Relaxed surfaces of MoTaN2 (P3m1)

Miller indices refer to the conventional cell with roughly a = 5.8 Å, c = 11.4 Å. A slab's termination, or an adsorbate's site, needn't be the most stable one. Unless it was free, the lattice is the bulk crystal's, which may come from another functional.

A (10-10) slab (24 Mo, 48 N and 24 Ta atoms), relaxed in r2SCAN with the first 32 atoms held:
96
Lattice="5.8149 0 0 0 11.4022 0 0 0 29.1706" pbc="T T F"
N 2.907 0.046 12.495
N 0 11.256 12.486
Mo 1.335 1.393 13.257
Mo 4.48 1.393 13.257
Ta 1.459 4.25 13.328
Ta 4.356 4.25 13.328
Ta 1.449 7.152 13.322
Ta 4.366 7.152 13.322
Mo 1.576 10.009 13.396
Mo 4.239 10.009 13.396
N 2.907 2.796 14.165
N 0 2.868 14.16
N 0 5.702 14.165
N 2.907 5.701 14.165
N 2.907 8.497 14.165
N 0 8.571 14.163
N 1.462 0.046 14.999
N 4.353 0.046 14.999
Mo 2.907 10.009 15.702
Mo 0 1.383 15.843
Ta 0 4.251 15.843
Ta 2.907 4.25 15.837
Ta 0 7.155 15.843
Ta 2.907 7.152 15.849
Mo 0 10.019 15.843
Mo 2.907 1.393 15.98
N 1.458 2.868 16.685
N 4.357 2.868 16.685
N 1.454 5.702 16.682
N 4.361 5.702 16.682
N 1.455 8.571 16.683
N 4.36 8.571 16.683
N 0 0.062 7.707
N 2.907 11.361 7.708
Ta 1.429 4.248 8.283
Ta 4.386 4.248 8.283
Ta 1.461 7.114 8.272
Ta 4.353 7.114 8.272
Mo 1.625 1.369 8.406
Mo 4.19 1.369 8.406
Mo 1.303 10.072 8.45
Mo 4.512 10.072 8.45
N 2.907 8.531 8.987
N 0 2.865 9.09
N 2.907 2.931 9.087
N 0 5.703 9.124
N 2.907 5.694 9.118
N 0 8.473 9.055
N 1.44 11.399 10.04
N 4.375 11.399 10.04
Mo 0 9.973 10.709
Mo 2.907 1.411 10.765
Ta 0 4.265 10.788
Ta 2.907 4.273 10.793
Ta 0 7.143 10.787
Ta 2.907 7.145 10.774
Mo 2.907 9.991 10.754
Mo 0 1.415 10.866
N 1.457 2.88 11.639
N 4.358 2.88 11.639
N 1.456 5.708 11.64
N 4.359 5.708 11.64
N 1.462 8.55 11.637
N 4.353 8.55 11.637
N 2.907 11.327 17.537
N 0 11.36 17.55
Mo 1.424 1.404 18.368
Mo 4.391 1.404 18.368
Ta 1.457 4.273 18.368
Ta 4.358 4.273 18.368
Ta 1.451 7.138 18.366
Ta 4.364 7.138 18.366
Mo 1.484 9.996 18.449
Mo 4.331 9.996 18.449
N 0 2.908 19.182
N 2.907 2.909 19.171
N 0 5.706 19.223
N 2.907 5.704 19.222
N 0 8.501 19.181
N 2.907 8.484 19.201
N 1.454 11.395 20.243
N 4.361 11.395 20.243
Mo 0 1.533 20.685
Mo 2.907 1.522 20.653
Mo 0 9.877 20.671
Mo 2.907 9.867 20.692
Ta 0 4.273 20.956
Ta 2.907 4.267 20.957
Ta 0 7.122 20.967
Ta 2.907 7.118 20.966
N 1.452 2.783 21.497
N 4.363 2.783 21.497
N 1.455 8.602 21.511
N 4.36 8.602 21.511
N 1.453 5.695 21.598
N 4.362 5.695 21.598

A (10-11) slab (24 Mo, 48 N and 24 Ta atoms), relaxed in r2SCAN with the first 32 atoms held:
96
Lattice="5.8149 0 0 2.9075 12.4648 0 0 0 27.7857" pbc="T T F"
Ta 1.459 5.526 12.082
Ta 4.356 5.526 12.082
Mo 5.815 11.695 12.057
Mo 2.907 11.65 12.186
N 2.907 3.859 12.266
N 5.815 3.859 12.266
N 2.907 9.618 12.974
N 5.815 9.79 13.061
Ta 2.907 1.854 13.215
Ta 5.815 1.856 13.21
Mo 4.483 8.11 13.303
Mo 7.146 8.11 13.303
N 1.45 0.249 13.427
N 4.365 0.249 13.427
N 5.815 6.416 13.395
N 2.907 6.485 13.424
Mo 4.243 10.715 14.302
Mo 7.387 10.715 14.302
Ta 2.907 4.51 14.389
Ta 5.815 4.506 14.393
N 1.454 2.842 14.569
N 4.361 2.842 14.569
Mo 5.815 7.178 15.413
N 4.369 8.779 15.351
N 7.261 8.779 15.351
Ta 1.459 0.835 15.521
Ta 4.356 0.835 15.521
Mo 2.907 7.13 15.546
N 1.453 5.467 15.729
N 4.362 5.467 15.729
N 5.815 11.632 15.699
N 2.907 11.699 15.724
Ta 4.361 7.385 7.502
Ta 7.269 7.385 7.502
Mo 2.907 1.074 7.725
Mo 5.815 1.074 7.722
N 2.907 5.933 7.718
N 5.815 5.937 7.714
Ta 2.907 3.968 8.54
Ta 5.815 3.971 8.531
N 2.907 11.708 8.45
N 5.815 11.706 8.473
N 2.907 8.501 8.636
N 5.815 8.516 8.618
N 1.451 2.331 8.705
N 4.364 2.331 8.705
Mo 4.337 10.128 8.797
Mo 7.293 10.128 8.797
Mo 1.456 0.284 9.742
Mo 4.359 0.284 9.742
Ta 2.907 6.565 9.786
Ta 5.815 6.563 9.781
N 1.453 4.879 9.945
N 4.362 4.879 9.945
Mo 2.907 9.188 10.823
N 4.351 10.807 10.755
N 7.279 10.807 10.755
Ta 1.453 2.89 10.881
Ta 4.362 2.89 10.881
Mo 5.815 9.185 10.877
N 2.907 1.276 11.102
N 5.815 1.252 11.121
N 4.37 7.514 11.117
N 7.26 7.514 11.117
Ta 1.455 3.468 16.697
Ta 4.36 3.468 16.697
Mo 2.907 9.636 16.751
Mo 5.815 9.622 16.832
N 2.907 1.829 16.904
N 5.815 1.828 16.899
N 5.815 7.62 17.6
N 2.907 7.659 17.641
Ta 2.907 12.319 17.835
Ta 5.815 12.315 17.826
Mo 1.465 6.05 17.906
Mo 4.35 6.05 17.906
N 2.907 4.364 17.988
N 5.815 4.366 17.989
N 4.361 10.714 18.033
N 7.269 10.714 18.033
Mo 4.393 8.675 18.933
Mo 7.237 8.675 18.933
Ta 2.907 2.484 19.137
Ta 5.815 2.484 19.138
N 1.457 0.747 19.222
N 4.358 0.747 19.222
Mo 2.907 5.225 19.866
Mo 5.815 5.214 19.864
N 4.368 6.708 19.885
N 7.262 6.708 19.885
N 2.907 9.734 20.124
N 5.815 9.751 20.148
Ta 4.348 11.204 20.084
Ta 7.282 11.204 20.084
N 1.454 3.601 20.166
N 4.361 3.601 20.166

A (01-11) slab (24 Mo, 48 N and 24 Ta atoms), relaxed in r2SCAN with the first 32 atoms held:
96
Lattice="5.8149 0 0 -2.9075 12.4648 0 0 0 27.777" pbc="T T F"
Ta 0 5.92 12.057
Ta 2.907 5.923 12.062
Mo -1.576 12.236 12.103
Mo 1.576 12.236 12.103
N -1.454 7.589 12.243
N 1.454 7.589 12.243
N 1.446 1.736 12.988
N 4.369 1.736 12.988
Mo 2.907 3.299 13.22
Ta -1.449 9.593 13.19
Ta 1.449 9.593 13.19
Mo 0 3.365 13.341
N 1.45 4.998 13.39
N 4.365 4.998 13.39
N 0 11.231 13.386
N 2.907 11.163 13.417
Mo 0 0.703 14.213
Mo 2.907 0.769 14.338
Ta -1.459 6.941 14.368
Ta 1.459 6.941 14.368
N 0 8.607 14.547
N 2.907 8.606 14.547
N 2.907 2.759 15.304
N 0 2.579 15.374
Mo 1.335 4.299 15.457
Mo 4.48 4.299 15.457
Ta 0 10.614 15.495
Ta 2.907 10.614 15.501
N 2.907 5.949 15.72
N 0 6.013 15.687
N -1.455 12.249 15.691
N 1.455 12.249 15.691
Ta 0 4.063 7.475
Ta 2.907 4.073 7.475
N 1.447 5.517 7.692
N 4.368 5.517 7.692
Mo -1.456 10.377 7.702
Mo 1.456 10.377 7.702
N -1.465 12.206 8.442
N 1.465 12.206 8.442
Ta -1.457 7.482 8.516
Ta 1.457 7.482 8.516
N 1.464 2.934 8.589
N 4.351 2.934 8.589
N 0 9.114 8.677
N 2.907 9.132 8.693
Mo 0 1.321 8.777
Mo 2.907 1.319 8.782
Mo 0 11.158 9.69
Ta 1.449 4.884 9.758
Ta 4.366 4.884 9.758
Mo 2.907 11.174 9.75
N 0 6.568 9.925
N 2.907 6.569 9.922
N 0 0.713 10.724
N 2.907 0.577 10.759
Mo 1.531 2.269 10.834
Mo 4.284 2.269 10.834
Ta 0 8.56 10.858
Ta 2.907 8.557 10.859
N 0 3.913 11.106
N 2.907 3.954 11.084
N -1.46 10.185 11.089
N 1.46 10.185 11.089
Ta 0 7.986 16.674
Ta 2.907 7.974 16.673
Mo 1.551 1.812 16.756
Mo 4.263 1.812 16.756
N -1.456 9.619 16.879
N 1.456 9.619 16.879
N 1.456 3.797 17.599
N 4.359 3.797 17.599
Mo 0 5.37 17.843
Ta -1.454 11.597 17.807
Ta 1.454 11.597 17.807
Mo 2.907 5.41 17.906
N 2.907 0.712 18.029
N 0 0.758 17.999
N -1.448 7.08 17.965
N 1.448 7.08 17.965
Mo 2.907 2.768 18.885
Mo 0 2.784 18.952
Ta -1.446 8.963 19.113
Ta 1.446 8.963 19.113
N 0 10.691 19.191
N 2.907 10.703 19.205
Mo 1.478 6.23 19.841
Mo 4.337 6.23 19.841
N 2.907 4.728 19.868
N 0 4.753 19.851
Ta 0 0.223 20.052
Ta 2.907 0.269 20.065
N 1.445 1.71 20.118
N 4.37 1.71 20.118
N 2.907 7.833 20.145
N 0 7.859 20.143

A (20-21) slab (40 Mo, 80 N and 40 Ta atoms), relaxed in r2SCAN with the first 59 atoms held:
160
Lattice="5.8149 0 0 2.9075 23.3538 0 0 0 26.7171" pbc="T T F"
Mo 1.332 9.215 11.225
Mo 4.483 9.215 11.225
Mo 5.815 20.917 11.158
N 5.815 7.573 11.65
N 2.907 7.646 11.665
Mo 1.572 11.966 11.69
Mo 4.243 11.966 11.69
N 4.36 19.322 11.666
N 7.27 19.322 11.666
Mo 2.907 0.264 11.755
Mo 5.815 0.245 11.891
Ta 2.907 3.065 12.373
Ta 5.815 3.065 12.367
Ta 4.366 14.74 12.376
Ta 7.264 14.74 12.376
N 1.45 1.533 12.897
N 4.365 1.533 12.897
N 5.815 13.14 12.879
N 2.907 13.212 12.89
Ta 2.907 5.901 13
Ta 5.815 5.897 13.005
Ta 4.356 17.576 12.996
Ta 7.274 17.576 12.996
N 1.446 10.275 13.101
N 4.369 10.275 13.101
N 2.907 21.763 13.064
N 5.815 21.949 13.115
N 1.454 4.301 13.506
N 4.361 4.301 13.506
Mo 5.815 8.718 13.477
N 2.907 15.978 13.506
N 5.815 15.977 13.506
Mo 2.907 8.697 13.617
Mo 4.483 20.349 13.684
Mo 7.146 20.349 13.684
N 1.453 7.103 14.125
N 4.362 7.103 14.125
N 5.815 18.707 14.108
N 2.907 18.78 14.124
Mo 4.243 23.1 14.149
Mo 7.387 23.1 14.149
Mo 2.907 11.398 14.214
Mo 5.815 11.379 14.35
Ta 1.459 2.521 14.835
Ta 4.356 2.521 14.835
Ta 2.907 14.199 14.832
Ta 5.815 14.199 14.826
N 2.907 0.921 15.338
N 5.815 0.992 15.349
N 4.365 12.667 15.356
N 7.265 12.667 15.356
Ta 1.449 5.356 15.455
Ta 4.366 5.356 15.455
N 5.815 9.543 15.523
Ta 2.907 17.035 15.458
Ta 5.815 17.031 15.463
N 2.907 9.729 15.573
N 4.369 21.409 15.56
N 7.261 21.409 15.56
Ta 2.907 4.041 7.537
Ta 5.815 3.989 7.552
Ta 4.351 15.692 7.55
Ta 7.279 15.692 7.55
N 1.471 2.619 8.025
N 4.344 2.619 8.025
Ta 5.815 6.888 8.04
N 2.907 14.322 8.028
N 5.815 14.321 8.004
Ta 2.907 6.971 8.084
Ta 4.378 18.618 8.068
Ta 7.252 18.618 8.068
N 5.815 22.885 8.342
N 1.444 11.242 8.368
N 4.371 11.242 8.368
N 2.907 23.015 8.379
N 1.455 5.356 8.559
N 4.36 5.356 8.559
Mo 2.907 9.946 8.59
N 2.907 17.05 8.561
N 5.815 17.033 8.565
Mo 4.205 21.51 8.855
Mo 7.425 21.51 8.855
Mo 5.815 9.756 8.954
N 1.432 8.149 9.051
N 4.383 8.149 9.051
N 2.907 19.793 9.112
N 5.815 19.849 9.083
Mo 1.636 0.854 9.247
Mo 4.179 0.854 9.247
Mo 5.815 12.459 9.24
Mo 2.907 12.481 9.439
Ta 1.446 3.621 9.928
Ta 4.369 3.621 9.928
Ta 2.907 15.305 9.927
Ta 5.815 15.292 9.926
N 5.815 2.024 10.442
N 2.907 2.111 10.447
N 4.362 13.753 10.433
N 7.268 13.753 10.433
Ta 1.465 6.442 10.514
Ta 4.35 6.442 10.514
Ta 2.907 18.126 10.521
Ta 5.815 18.121 10.518
N 2.907 10.613 10.638
N 5.815 10.828 10.728
N 4.361 22.471 10.687
N 7.269 22.471 10.687
Mo 2.907 20.913 11.041
N 2.907 4.864 11.053
N 5.815 4.861 11.054
N 4.363 16.537 11.052
N 7.267 16.537 11.052
N 2.907 3.747 15.974
N 5.815 3.752 15.968
N 4.36 15.437 15.964
N 7.27 15.437 15.964
Mo 2.907 19.818 16.023
Mo 1.504 8.133 16.147
Mo 4.311 8.133 16.147
Mo 5.815 19.846 16.075
N 4.357 18.211 16.549
N 7.273 18.211 16.549
N 2.907 6.481 16.565
N 5.815 6.518 16.551
Mo 1.386 10.907 16.636
Mo 4.429 10.907 16.636
Mo 2.907 22.577 16.626
Mo 5.815 22.565 16.764
Ta 2.907 1.979 17.364
Ta 5.815 1.989 17.367
Ta 4.364 13.724 17.372
Ta 7.266 13.724 17.372
N 2.907 12.144 17.742
N 1.424 0.41 17.775
N 4.391 0.41 17.775
N 5.815 12.167 17.774
Ta 2.907 4.766 17.979
Ta 5.815 4.77 17.981
Ta 4.356 16.512 17.972
Ta 7.273 16.512 17.972
N 5.815 20.834 18.096
N 1.457 9.141 18.202
N 4.358 9.141 18.202
N 1.456 3.238 18.284
N 4.359 3.238 18.284
Mo 2.907 7.518 18.318
Mo 5.815 7.516 18.32
N 2.907 14.968 18.283
N 5.815 14.977 18.287
Mo 4.303 19.284 18.379
Mo 7.327 19.284 18.379
N 1.454 6.093 18.835
N 4.361 6.093 18.835
Mo 2.907 10.536 18.8
Mo 5.815 10.495 18.83
N 5.815 17.893 18.808
Mo 4.337 22.026 18.833
Mo 7.293 22.026 18.833
N 2.907 17.784 18.856
N 2.907 20.613 19.301

A (11-20) slab (32 Mo, 64 N and 32 Ta atoms), relaxed in r2SCAN:
128
Lattice="10.0718 0 0 0 11.4022 0 0 0 26.7672" pbc="T T F"
Ta 2.596 4.208 7.663
N 4.043 5.702 7.679
Ta 2.599 7.192 7.662
N 1.022 0.004 7.767
N 4.06 2.846 7.759
N 4.055 8.558 7.759
Mo 2.462 1.406 7.897
Mo 2.461 10.003 7.895
N 4.032 0.004 7.967
Ta 0.055 4.276 8.982
Ta 5.058 4.257 8.971
N 1.679 5.703 9.044
Ta 0.052 7.128 8.98
Ta 5.06 7.148 8.971
N 1.669 2.922 9.093
N 6.607 5.702 9.116
N 1.662 8.483 9.087
Mo 0.157 1.348 9.199
Mo 4.924 1.443 9.155
N 6.568 2.786 9.178
N 6.567 8.618 9.183
Mo 4.917 9.961 9.151
Mo 0.154 10.059 9.194
N 8.555 0.011 9.26
N 9.195 2.892 10.366
Ta 7.494 4.254 10.39
N 9.228 5.703 10.395
Ta 7.492 7.15 10.389
N 9.193 8.516 10.369
N 5.934 11.397 10.376
Mo 2.498 1.436 10.516
Mo 7.535 1.413 10.497
N 4.175 2.872 10.525
Ta 2.52 4.278 10.508
N 4.197 5.703 10.482
Ta 2.518 7.13 10.508
N 4.174 8.531 10.524
Mo 2.505 9.971 10.496
Mo 7.547 9.99 10.524
N 0.892 11.395 10.607
N 8.373 0.013 11.937
Mo 5.152 1.403 11.876
Mo 9.992 1.402 11.925
N 6.727 2.9 11.913
Ta 5.033 4.263 11.942
Ta 10.053 4.255 11.895
N 6.717 5.702 11.919
Ta 5.033 7.141 11.942
Ta 10.054 7.149 11.896
N 6.728 8.499 11.913
Mo 5.156 10.001 11.872
Mo 9.964 9.998 11.916
N 3.385 11.394 11.933
N 1.662 2.873 11.96
N 1.659 5.703 11.953
N 1.66 8.54 11.962
Mo 7.518 1.4 13.306
Mo 7.533 10.001 13.281
N 4.201 2.849 13.386
N 9.237 2.849 13.381
Ta 2.515 4.254 13.406
Ta 7.55 4.254 13.362
N 4.192 5.702 13.407
N 9.228 5.702 13.36
Ta 2.513 7.15 13.403
Ta 7.549 7.15 13.364
N 4.202 8.554 13.387
N 9.238 8.554 13.38
N 0.805 11.393 13.388
N 5.841 11.393 13.379
Mo 2.483 1.4 13.461
Mo 2.497 10.001 13.486
N 3.338 0.013 14.831
Mo 4.956 1.402 14.842
N 6.697 2.873 14.807
Ta 10.069 4.263 14.825
N 1.681 5.702 14.849
N 6.695 5.703 14.814
Ta 10.069 7.141 14.825
N 6.695 8.54 14.805
N 8.421 11.394 14.834
Mo 0.116 1.403 14.891
N 1.691 2.9 14.854
Ta 5.017 4.255 14.872
Ta 5.018 7.149 14.872
N 1.692 8.499 14.855
Mo 0.12 10.001 14.895
Mo 4.928 9.998 14.851
N 9.211 2.872 16.242
N 9.21 8.531 16.243
Mo 2.511 9.99 16.243
N 5.928 11.395 16.16
Mo 2.5 1.413 16.27
Mo 7.534 1.436 16.251
Ta 7.556 4.278 16.259
N 9.233 5.703 16.285
Ta 7.554 7.13 16.259
Mo 7.541 9.971 16.272
N 4.159 2.892 16.401
Ta 2.458 4.254 16.377
N 4.192 5.703 16.372
Ta 2.456 7.15 16.378
N 4.157 8.516 16.398
N 0.898 11.397 16.391
N 3.519 0.011 17.508
Mo 5.193 1.348 17.568
Mo 9.959 1.443 17.612
N 1.532 2.786 17.589
N 1.531 8.618 17.584
Mo 9.952 9.961 17.616
Mo 5.19 10.059 17.573
N 6.705 2.922 17.674
N 1.571 5.702 17.651
N 6.715 5.703 17.724
N 6.698 8.483 17.68
Ta 0.022 4.257 17.796
Ta 5.091 4.276 17.785
Ta 0.024 7.148 17.796
Ta 5.088 7.128 17.787
N 9.068 0.004 18.8
Mo 7.498 1.406 18.87
Mo 7.497 10.003 18.872
N 6.058 0.004 19
N 9.096 2.846 19.008
N 9.091 8.558 19.009
Ta 7.632 4.208 19.104
N 9.079 5.702 19.088
Ta 7.635 7.192 19.105
